Relaxed surfaces of LiCo2O4 (Fd-3m)

Miller indices refer to the conventional cell with roughly a = 8.0 Å. A slab's termination, or an adsorbate's site, needn't be the most stable one. Unless it was free, the lattice is the bulk crystal's, which may come from another functional.

A (100) slab with Cl added as an adsorbate (1 Cl, 16 Co, 8 Li and 32 O atoms, net moment 8.9 μB), relaxed in RPBE with the first 29 atoms held:
57
Lattice="8.1127 0 0 0 8.1127 0 0 0 22.1727" pbc="T T F"
Li 1.014 7.099 6.07
O 1.835 2.197 6.739
O 0.193 3.888 6.739
O 5.916 6.278 6.739
O 4.225 7.92 6.739
O 7.957 0.156 6.798
O 2.184 5.929 6.798
O 6.224 1.889 6.888
Co 0.013 2.087 6.9
Co 2.016 3.998 6.9
O 3.917 4.196 6.888
Co 4.115 6.097 6.9
Co 6.026 8.1 6.9
Li 3.088 1.06 7.732
Li 7.053 5.024 7.732
O 6.215 0.132 8.745
O 7.98 1.897 8.745
O 2.161 4.187 8.745
O 3.925 5.952 8.745
Co 8.109 0.004 8.811
Co 6.082 2.031 8.842
Co 4.059 4.054 8.842
Co 2.032 6.081 8.811
O 0.123 6.207 8.904
O 1.905 7.99 8.904
O 4.181 2.153 8.964
O 5.96 3.932 8.964
Li 1.014 3.042 9.836
Li 5.07 7.099 9.836
O 1.895 6.212 10.708
O 0.122 7.986 10.716
Co 2.022 0.007 10.848
O 5.969 2.146 10.757
O 4.177 3.93 10.76
Co 8.109 6.085 10.833
O 3.93 0.122 10.918
Co 4.059 2.024 10.855
Co 6.077 4.047 10.872
O 7.965 4.176 10.911
O 6.204 5.942 10.93
O 2.143 1.909 10.977
Li 3 5.136 11.922
Li 7.157 0.989 11.991
Co 0.053 4.015 12.741
O 2.205 0.153 12.752
O 3.977 1.894 12.756
O 7.948 5.927 12.773
Co 6.063 6.114 12.77
Co 4.089 8.068 12.756
Co 2.034 2.068 12.939
O 1.842 3.91 12.862
O 6.195 4.171 12.888
O 4.249 6.26 12.931
O 5.904 7.914 12.906
O 0.203 2.233 12.972
Li 4.812 3.164 13.85
Cl 2.473 2.127 15.16

A (100) slab (16 Co, 8 Li and 32 O atoms, net moment 7.9 μB), relaxed in RPBE with the first 29 atoms held:
56
Lattice="8.1127 0 0 0 8.1127 0 0 0 22.1727" pbc="T T F"
Li 1.014 7.099 6.07
O 1.835 2.197 6.739
O 0.193 3.888 6.739
O 5.916 6.278 6.739
O 4.225 7.92 6.739
O 7.957 0.156 6.798
O 2.184 5.929 6.798
O 6.224 1.889 6.888
Co 0.013 2.087 6.9
Co 2.016 3.998 6.9
O 3.917 4.196 6.888
Co 4.115 6.097 6.9
Co 6.026 8.1 6.9
Li 3.088 1.06 7.732
Li 7.053 5.024 7.732
O 6.215 0.132 8.745
O 7.98 1.897 8.745
O 2.161 4.187 8.745
O 3.925 5.952 8.745
Co 8.109 0.004 8.811
Co 6.082 2.031 8.842
Co 4.059 4.054 8.842
Co 2.032 6.081 8.811
O 0.123 6.207 8.904
O 1.905 7.99 8.904
O 4.181 2.153 8.964
O 5.96 3.932 8.964
Li 1.014 3.042 9.836
Li 5.07 7.099 9.836
O 1.895 6.218 10.701
O 0.12 7.993 10.711
Co 2.024 0 10.831
O 5.966 2.147 10.762
O 4.182 3.93 10.792
Co 0 6.088 10.831
O 3.927 0.122 10.937
O 2.165 1.894 10.919
Co 4.058 2.016 10.862
Co 6.097 4.054 10.862
O 7.991 4.185 10.937
O 6.219 5.947 10.919
Li 2.943 5.17 11.896
Li 7.12 0.992 11.983
O 2.177 0.132 12.784
Co 1.988 2.036 12.756
Co 0.07 4.039 12.787
O 7.981 5.935 12.784
Co 6.077 6.125 12.756
Co 4.074 8.042 12.787
O 3.917 1.869 12.868
O 0.198 2.222 12.926
O 1.9 3.867 12.938
O 6.244 4.196 12.868
O 4.246 6.213 12.938
O 5.891 7.915 12.926
Li 4.576 3.536 13.35

A (100) slab with O added as an adsorbate (16 Co, 8 Li and 33 O atoms, net moment 8.6 μB), relaxed in RPBE with the first 29 atoms held:
57
Lattice="8.1127 0 0 0 8.1127 0 0 0 22.1727" pbc="T T F"
Li 1.014 7.099 6.07
O 1.835 2.197 6.739
O 0.193 3.888 6.739
O 5.916 6.278 6.739
O 4.225 7.92 6.739
O 7.957 0.156 6.798
O 2.184 5.929 6.798
O 6.224 1.889 6.888
Co 0.013 2.087 6.9
Co 2.016 3.998 6.9
O 3.917 4.196 6.888
Co 4.115 6.097 6.9
Co 6.026 8.1 6.9
Li 3.088 1.06 7.732
Li 7.053 5.024 7.732
O 6.215 0.132 8.745
O 7.98 1.897 8.745
O 2.161 4.187 8.745
O 3.925 5.952 8.745
Co 8.109 0.004 8.811
Co 6.082 2.031 8.842
Co 4.059 4.054 8.842
Co 2.032 6.081 8.811
O 0.123 6.207 8.904
O 1.905 7.99 8.904
O 4.181 2.153 8.964
O 5.96 3.932 8.964
Li 1.014 3.042 9.836
Li 5.07 7.099 9.836
O 1.902 6.207 10.711
O 0.129 7.984 10.708
Co 2.047 0 10.847
O 5.963 2.153 10.762
O 4.18 3.938 10.762
Co 0.003 6.088 10.831
O 2.158 1.899 10.917
Co 4.055 2.017 10.863
Co 6.082 4.053 10.859
O 7.979 4.186 10.922
O 6.209 5.942 10.889
O 3.935 0.124 10.984
Li 7.15 0.966 11.924
Li 3.018 5.13 11.969
O 2.124 0.155 12.748
Co 6.059 6.15 12.697
O 3.907 1.938 12.792
Co 1.969 2.057 12.758
Co 0.038 4.048 12.763
O 7.98 5.934 12.786
O 0.167 2.23 12.919
O 1.836 3.871 12.906
O 6.224 4.194 12.858
O 5.95 7.93 12.913
O 4.277 6.227 12.97
Co 4.064 8.095 13.048
Li 5.157 2.937 13.701
O 3.958 0.161 14.688

A (100) slab (16 Co, 8 Li and 32 O atoms, net moment 8.4 μB), relaxed in RPBE with the first 29 atoms held:
56
Lattice="8.1127 0 0 0 8.1127 0 0 0 22.1727" pbc="T T F"
Li 1.014 7.099 6.07
O 1.835 2.197 6.739
O 0.193 3.888 6.739
O 5.916 6.278 6.739
O 4.225 7.92 6.739
O 7.957 0.156 6.798
O 2.184 5.929 6.798
O 6.224 1.889 6.888
Co 0.013 2.087 6.9
Co 2.016 3.998 6.9
O 3.917 4.196 6.888
Co 4.115 6.097 6.9
Co 6.026 8.1 6.9
Li 3.088 1.06 7.732
Li 7.053 5.024 7.732
O 6.215 0.132 8.745
O 7.98 1.897 8.745
O 2.161 4.187 8.745
O 3.925 5.952 8.745
Co 8.109 0.004 8.811
Co 6.082 2.031 8.842
Co 4.059 4.054 8.842
Co 2.032 6.081 8.811
O 0.123 6.207 8.904
O 1.905 7.99 8.904
O 4.181 2.153 8.964
O 5.96 3.932 8.964
Li 1.014 3.042 9.836
Li 5.07 7.099 9.836
O 1.908 6.207 10.708
O 0.128 7.985 10.712
O 5.964 2.147 10.769
O 4.183 3.931 10.774
Co 0.005 6.088 10.834
Co 2.038 8.11 10.828
O 3.913 0.139 10.873
O 2.159 1.896 10.924
Co 4.053 2.015 10.859
Co 6.088 4.058 10.862
O 7.982 4.19 10.927
O 6.212 5.955 10.937
Li 7.144 0.958 11.944
Li 3.011 5.12 11.953
O 2.177 0.132 12.783
Co 1.967 2.049 12.763
Co 0.059 4.05 12.775
O 7.976 5.949 12.785
Co 6.07 6.146 12.776
Co 4.065 8.045 12.833
O 3.905 1.868 12.875
O 0.168 2.223 12.928
O 1.859 3.868 12.928
O 6.243 4.215 12.871
O 4.247 6.248 13.001
O 5.888 7.952 12.968
Li 5.109 3.006 13.6
